Relaxed structures from a DFT study of interstitial Si inside the layer in free-standing monolayer 2H-MoTe2

They can include metastable forms and reference structures, such as a clean host or a free molecule. Learned potentials proposed many of the starting structures, and made any amorphous part.

A slab (Mo36SiTe72, charge -1, net moment 1 μB), relaxed in rev-vdW-DF2:
109
Lattice="21.2289 0 0 -10.6145 18.3848 0 0 0 20" pbc="T T F"
Te -1.768 5.236 8.067
Te -8.73 17.295 8.067
Te 5.198 17.298 8.077
Te 3.57 2.02 8.203
Te 7.09 2.041 8.184
Te 10.605 2.041 8.188
Te 14.125 2.023 8.194
Te 0.07 2.081 8.22
Te 17.63 2.085 8.233
Te 1.767 5.142 8.204
Te 5.31 5.105 8.195
Te 8.847 5.107 8.193
Te 12.384 5.103 8.196
Te 15.928 5.141 8.202
Te -3.543 8.206 8.194
Te 0.011 8.205 8.198
Te 3.546 8.179 8.184
Te 7.08 8.169 8.193
Te 10.615 8.169 8.192
Te 14.15 8.178 8.189
Te -5.298 11.238 8.184
Te -1.765 11.245 8.186
Te 1.764 11.236 8.182
Te 5.304 11.224 8.187
Te 8.845 11.234 8.196
Te 12.391 11.226 8.189
Te -7.046 14.274 8.194
Te -3.525 14.293 8.186
Te -0.008 14.292 8.184
Te 3.516 14.273 8.2
Te 7.047 14.281 8.194
Te 10.649 14.284 8.202
Te 8.855 17.286 8.232
Te -5.269 17.352 8.198
Te -1.768 17.354 8.181
Te 1.738 17.353 8.201
Mo 7.108 0.004 10
Mo 10.586 -0.001 10
Si 19.469 1.023 10
Mo 1.831 3.096 10
Mo 5.337 3.058 10
Mo 8.845 3.063 10
Mo 12.369 3.053 10
Mo 15.85 3.098 10
Mo -1.755 3.403 10
Mo 7.077 6.126 10
Mo 10.616 6.127 10
Mo 14.145 6.145 10
Mo -3.485 6.162 10
Mo -0.052 6.154 10
Mo 3.55 6.153 10
Mo -5.314 9.21 10
Mo -1.77 9.219 10
Mo 1.791 9.213 10
Mo 5.308 9.189 10
Mo 8.848 9.191 10
Mo 12.383 9.19 10
Mo -7.062 12.237 10
Mo 3.526 12.229 10
Mo 7.061 12.245 10
Mo 10.628 12.237 10
Mo -3.534 12.256 10
Mo 0.003 12.258 10
Mo 8.84 15.239 10
Mo -8.788 15.346 10
Mo -5.283 15.303 10
Mo -1.763 15.32 10
Mo 1.745 15.304 10
Mo 5.269 15.339 10
Mo -10.31 18.224 10
Mo 6.793 18.217 10
Mo -7.077 18.322 10
Mo 3.537 18.339 10
Te 3.57 2.02 11.797
Te 7.09 2.041 11.816
Te 10.605 2.041 11.812
Te 14.125 2.023 11.806
Te 0.07 2.081 11.78
Te 17.63 2.085 11.768
Te 1.767 5.142 11.796
Te 5.31 5.105 11.805
Te 8.847 5.107 11.807
Te 12.384 5.103 11.804
Te 15.928 5.141 11.798
Te -3.543 8.206 11.806
Te 0.011 8.205 11.801
Te 3.546 8.179 11.816
Te 7.08 8.169 11.807
Te 10.615 8.169 11.808
Te 14.15 8.178 11.811
Te -5.298 11.238 11.816
Te -1.765 11.245 11.814
Te 1.764 11.236 11.818
Te 5.304 11.224 11.813
Te 8.845 11.234 11.804
Te 12.391 11.226 11.811
Te -7.046 14.274 11.806
Te -3.525 14.293 11.813
Te -0.008 14.292 11.815
Te 3.516 14.273 11.8
Te 7.047 14.281 11.806
Te 10.649 14.284 11.798
Te 8.855 17.285 11.768
Te -5.269 17.352 11.802
Te -1.768 17.354 11.819
Te 1.738 17.353 11.799
Te -1.768 5.236 11.933
Te -8.73 17.295 11.933
Te 5.198 17.297 11.923

A slab (Mo36SiTe72, charge -2), relaxed in r2SCAN+rVV10:
109
Lattice="21.2375 0 0 -10.6187 18.3922 0 0 0 20" pbc="T T F"
Te -1.771 5.229 8.097
Te 6.962 14.229 8.097
Te -8.685 17.331 8.083
Te 5.216 17.283 8.104
Te 3.58 2.039 8.208
Te 7.102 2.043 8.2
Te 10.622 2.04 8.207
Te 14.147 2.007 8.214
Te 17.66 2.048 8.247
Te 0.059 2.085 8.223
Te 1.769 5.13 8.215
Te 5.314 5.114 8.22
Te 8.859 5.117 8.212
Te 12.396 5.108 8.213
Te 15.936 5.124 8.217
Te -3.549 8.197 8.207
Te 0.003 8.194 8.214
Te 3.532 8.171 8.194
Te 7.081 8.184 8.206
Te 10.618 8.195 8.213
Te 14.154 8.181 8.201
Te -5.302 11.239 8.214
Te -1.767 11.234 8.197
Te 1.748 11.223 8.189
Te 5.271 11.204 8.199
Te 8.829 11.283 8.239
Te 12.393 11.25 8.195
Te -7.008 14.272 8.169
Te -3.508 14.287 8.197
Te -0.006 14.28 8.197
Te 3.507 14.263 8.229
Te -5.25 17.35 8.227
Te 1.748 17.346 8.204
Te -1.751 17.355 8.203
Te 10.675 14.367 8.291
Te 8.903 17.197 8.324
Mo 7.133 0.007 10
Si 19.505 0.992 10.001
Mo 1.825 3.091 10
Mo 5.343 3.057 10
Mo 8.856 3.065 10
Mo 12.388 3.052 10
Mo 15.883 3.075 10
Mo -1.764 3.38 10
Mo -0.039 6.15 10
Mo 7.088 6.142 10
Mo 10.63 6.142 10
Mo 14.161 6.145 10
Mo -3.499 6.158 10
Mo 3.533 6.156 10
Mo -1.776 9.21 10
Mo 1.778 9.204 10
Mo 5.287 9.171 10
Mo 8.841 9.208 9.999
Mo 12.399 9.207 10
Mo 15.921 9.197 10
Mo -0.003 12.244 10
Mo 3.499 12.202 10
Mo -7.07 12.264 9.999
Mo -3.515 12.255 9.999
Mo 6.972 12.292 10
Mo 10.664 12.261 10
Mo 8.63 15.05 10
Mo -5.268 15.268 10
Mo -1.751 15.307 10
Mo 1.732 15.305 10
Mo 5.297 15.295 10
Mo -8.628 15.401 10
Mo 6.818 18.216 10.001
Mo -10.239 18.3 10
Mo 3.531 18.323 10
Mo -7.035 18.38 10
Mo 0 18.385 10
Te 10.675 14.367 11.709
Te 8.903 17.197 11.677
Te 3.58 2.039 11.791
Te 7.102 2.043 11.8
Te 10.622 2.04 11.793
Te 14.147 2.006 11.786
Te 17.66 2.048 11.754
Te 0.059 2.085 11.778
Te 1.769 5.13 11.784
Te 5.314 5.114 11.78
Te 8.859 5.117 11.787
Te 12.396 5.108 11.787
Te 15.936 5.124 11.782
Te -3.549 8.197 11.792
Te 0.003 8.194 11.786
Te 3.532 8.172 11.805
Te 7.081 8.184 11.793
Te 10.618 8.195 11.786
Te 14.154 8.181 11.798
Te -5.302 11.239 11.785
Te -1.767 11.235 11.802
Te 1.748 11.223 11.81
Te 5.271 11.204 11.8
Te 8.829 11.283 11.76
Te 12.393 11.25 11.804
Te -7.008 14.271 11.83
Te -3.508 14.287 11.802
Te -0.006 14.28 11.803
Te 3.507 14.263 11.771
Te -5.25 17.349 11.772
Te 1.748 17.346 11.795
Te -1.751 17.355 11.796
Te -1.771 5.23 11.903
Te 6.962 14.229 11.903
Te -8.684 17.331 11.917
Te 5.216 17.282 11.897

A slab (Mo36SiTe72, charge -2), relaxed in rev-vdW-DF2:
109
Lattice="21.2289 0 0 -10.6145 18.3848 0 0 0 20" pbc="T T F"
Te -1.771 5.226 8.073
Te 6.968 14.232 8.074
Te -8.689 17.326 8.062
Te 5.215 17.283 8.078
Te 3.577 2.037 8.19
Te 7.095 2.043 8.182
Te 10.615 2.042 8.192
Te 14.139 2.005 8.199
Te 0.061 2.082 8.205
Te 17.646 2.056 8.229
Te 1.766 5.128 8.203
Te 5.309 5.113 8.205
Te 8.853 5.116 8.198
Te 12.39 5.107 8.197
Te 15.928 5.128 8.202
Te -3.549 8.195 8.191
Te 0.004 8.193 8.202
Te 3.531 8.172 8.176
Te 7.076 8.181 8.19
Te 10.612 8.194 8.198
Te 14.149 8.179 8.184
Te -5.302 11.238 8.198
Te -1.767 11.233 8.183
Te 1.749 11.224 8.172
Te 5.277 11.208 8.188
Te 12.388 11.245 8.179
Te 8.829 11.275 8.218
Te -7.015 14.267 8.151
Te -3.513 14.287 8.184
Te -0.005 14.279 8.181
Te 3.513 14.264 8.218
Te -5.254 17.347 8.212
Te 1.746 17.342 8.188
Te -1.753 17.35 8.187
Te 10.667 14.353 8.27
Te 8.888 17.196 8.302
Mo 7.127 0.011 10
Si 19.492 0.998 10.001
Mo 1.828 3.085 10
Mo 5.339 3.055 10
Mo 8.846 3.063 10
Mo 12.382 3.054 10
Mo 15.87 3.079 10
Mo -1.763 3.391 10.001
Mo -0.048 6.144 10
Mo 7.082 6.141 10
Mo 10.625 6.141 10
Mo 14.151 6.146 10
Mo -3.493 6.156 10
Mo 3.532 6.159 10
Mo -1.78 9.207 10
Mo 1.783 9.206 10
Mo 5.285 9.167 10
Mo 8.833 9.206 10
Mo 12.394 9.204 10
Mo 15.913 9.195 10
Mo -0.001 12.244 10
Mo 3.498 12.202 10
Mo -7.071 12.261 10
Mo -3.518 12.253 10
Mo 6.987 12.301 10
Mo 10.657 12.251 10
Mo 8.631 15.053 10
Mo -5.28 15.265 10
Mo -1.751 15.306 10
Mo 1.731 15.305 10
Mo 5.312 15.301 10
Mo -8.636 15.395 10
Mo 6.802 18.211 10.001
Mo -10.24 18.282 10
Mo 3.532 18.311 10
Mo -7.043 18.372 10
Mo -0.003 18.379 10
Te 10.667 14.353 11.729
Te 8.888 17.195 11.699
Te 3.577 2.036 11.81
Te 7.095 2.043 11.818
Te 10.615 2.042 11.807
Te 14.139 2.005 11.801
Te 0.061 2.083 11.796
Te 17.646 2.056 11.772
Te 1.767 5.128 11.797
Te 5.309 5.113 11.794
Te 8.853 5.116 11.802
Te 12.39 5.107 11.803
Te 15.928 5.128 11.798
Te -3.549 8.195 11.808
Te 0.004 8.193 11.798
Te 3.531 8.172 11.823
Te 7.076 8.181 11.809
Te 10.612 8.194 11.802
Te 14.149 8.179 11.815
Te -5.302 11.238 11.801
Te -1.767 11.233 11.816
Te 1.749 11.224 11.827
Te 5.277 11.208 11.811
Te 12.388 11.245 11.82
Te 8.829 11.275 11.781
Te -7.015 14.267 11.848
Te -3.513 14.287 11.815
Te -0.006 14.279 11.818
Te 3.513 14.264 11.782
Te -5.254 17.346 11.788
Te 1.746 17.342 11.812
Te -1.753 17.35 11.812
Te -1.771 5.226 11.928
Te 6.968 14.232 11.926
Te -8.688 17.326 11.938
Te 5.215 17.283 11.923
